Relaxed structures: Hf4PtZn

In Hf4PtZn, every Hf atom was replaced by Ti or Zr. Each began in the structure of Hf4PtZn, and the atoms and the lattice relaxed within its symmetry.

Hf4PtZn (Cmmm), relaxed in r2SCAN+SOC (our DFT code):
{"group": "Cmmm", "cell": {"a": 4.524, "b": 11.32, "c": 4.536}, "sites": [["Hf", "4i", 0, 0.343, 0], ["Hf", "4j", 0, 0.159, 0.5], ["Pt", "2a", 0, 0, 0], ["Zn", "2c", 0, 0.5, 0.5]]}

Hf4PtZn (Cmmm), relaxed in BLYP (SIESTA):
{"group": "Cmmm", "cell": {"a": 4.576, "b": 11.581, "c": 4.583}, "sites": [["Hf", "4i", 0, 0.3412, 0], ["Hf", "4j", 0, 0.1606, 0.5], ["Pt", "2a", 0, 0, 0], ["Zn", "2c", 0, 0.5, 0.5]]}

Ti4PtZn (Cmmm), relaxed in HSE06 (our DFT code):
{"group": "Cmmm", "cell": {"a": 4.363, "b": 10.053, "c": 4.357}, "sites": [["Pt", "2a", 0, 0, 0], ["Ti", "4i", 0, 0.3358, 0], ["Ti", "4j", 0, 0.1648, 0.5], ["Zn", "2c", 0, 0.5, 0.5]]}

Ti4PtZn (Cmmm), relaxed in BLYP (SIESTA):
{"group": "Cmmm", "cell": {"a": 4.421, "b": 10.295, "c": 4.437}, "sites": [["Pt", "2a", 0, 0, 0], ["Ti", "4i", 0, 0.3352, 0], ["Ti", "4j", 0, 0.166, 0.5], ["Zn", "2c", 0, 0.5, 0.5]]}

Zr4PtZn (Cmmm), relaxed in PBEsol (our DFT code) (doubtful: two programs disagree under PBEsol):
{"group": "Cmmm", "cell": {"a": 4.556, "b": 11.285, "c": 4.581}, "sites": [["Pt", "2a", 0, 0, 0], ["Zn", "2c", 0, 0.5, 0.5], ["Zr", "4i", 0, 0.3446, 0], ["Zr", "4j", 0, 0.1573, 0.5]]}

Zr4PtZn (Cmmm), relaxed in r2SCAN+SOC (our DFT code):
{"group": "Cmmm", "cell": {"a": 4.599, "b": 11.401, "c": 4.627}, "sites": [["Pt", "2a", 0, 0, 0], ["Zn", "2c", 0, 0.5, 0.5], ["Zr", "4i", 0, 0.3451, 0], ["Zr", "4j", 0, 0.1573, 0.5]]}

Zr4PtZn (Cmmm), relaxed in HSE06 (our DFT code):
{"group": "Cmmm", "cell": {"a": 4.605, "b": 11.416, "c": 4.621}, "sites": [["Pt", "2a", 0, 0, 0], ["Zn", "2c", 0, 0.5, 0.5], ["Zr", "4i", 0, 0.3441, 0], ["Zr", "4j", 0, 0.1584, 0.5]]}

Zr4PtZn (Cmmm), relaxed in BLYP (SIESTA):
{"group": "Cmmm", "cell": {"a": 4.655, "b": 11.604, "c": 4.688}, "sites": [["Pt", "2a", 0, 0, 0], ["Zn", "2c", 0, 0.5, 0.5], ["Zr", "4i", 0, 0.3439, 0], ["Zr", "4j", 0, 0.1584, 0.5]]}

Ti4PtZn (Cmmm), held on the lattice of Hf4PtZn, relaxed in r2SCAN (our DFT code):
{"group": "Cmmm", "cell": {"a": 4.524, "b": 11.366, "c": 4.533}, "sites": [["Pt", "2a", 0, 0, 0], ["Ti", "4i", 0, 0.3384, 0], ["Ti", "4j", 0, 0.1646, 0.5], ["Zn", "2c", 0, 0.5, 0.5]]}

Ti4PtZn (Cmmm), held on the lattice of Hf4PtZn, relaxed in PBEsol (our DFT code):
{"group": "Cmmm", "cell": {"a": 4.491, "b": 11.27, "c": 4.501}, "sites": [["Pt", "2a", 0, 0, 0], ["Ti", "4i", 0, 0.3378, 0], ["Ti", "4j", 0, 0.1646, 0.5], ["Zn", "2c", 0, 0.5, 0.5]]}

Ti4PtZn (Cmmm), held on the lattice of Hf4PtZn, relaxed in r2SCAN+SOC (our DFT code):
{"group": "Cmmm", "cell": {"a": 4.524, "b": 11.32, "c": 4.536}, "sites": [["Pt", "2a", 0, 0, 0], ["Ti", "4i", 0, 0.3388, 0], ["Ti", "4j", 0, 0.1644, 0.5], ["Zn", "2c", 0, 0.5, 0.5]]}

Ti4PtZn (Cmmm), held on the lattice of Hf4PtZn, relaxed in HSE06 (our DFT code):
{"group": "Cmmm", "cell": {"a": 4.544, "b": 11.469, "c": 4.535}, "sites": [["Pt", "2a", 0, 0, 0], ["Ti", "4i", 0, 0.3355, 0], ["Ti", "4j", 0, 0.1676, 0.5], ["Zn", "2c", 0, 0.5, 0.5]]}

Ti4PtZn (Cmmm), held on the lattice of Hf4PtZn, relaxed in BLYP (SIESTA):
{"group": "Cmmm", "cell": {"a": 4.575, "b": 11.584, "c": 4.583}, "sites": [["Pt", "2a", 0, 0, 0], ["Ti", "4i", 0, 0.3352, 0], ["Ti", "4j", 0, 0.1679, 0.5], ["Zn", "2c", 0, 0.5, 0.5]]}
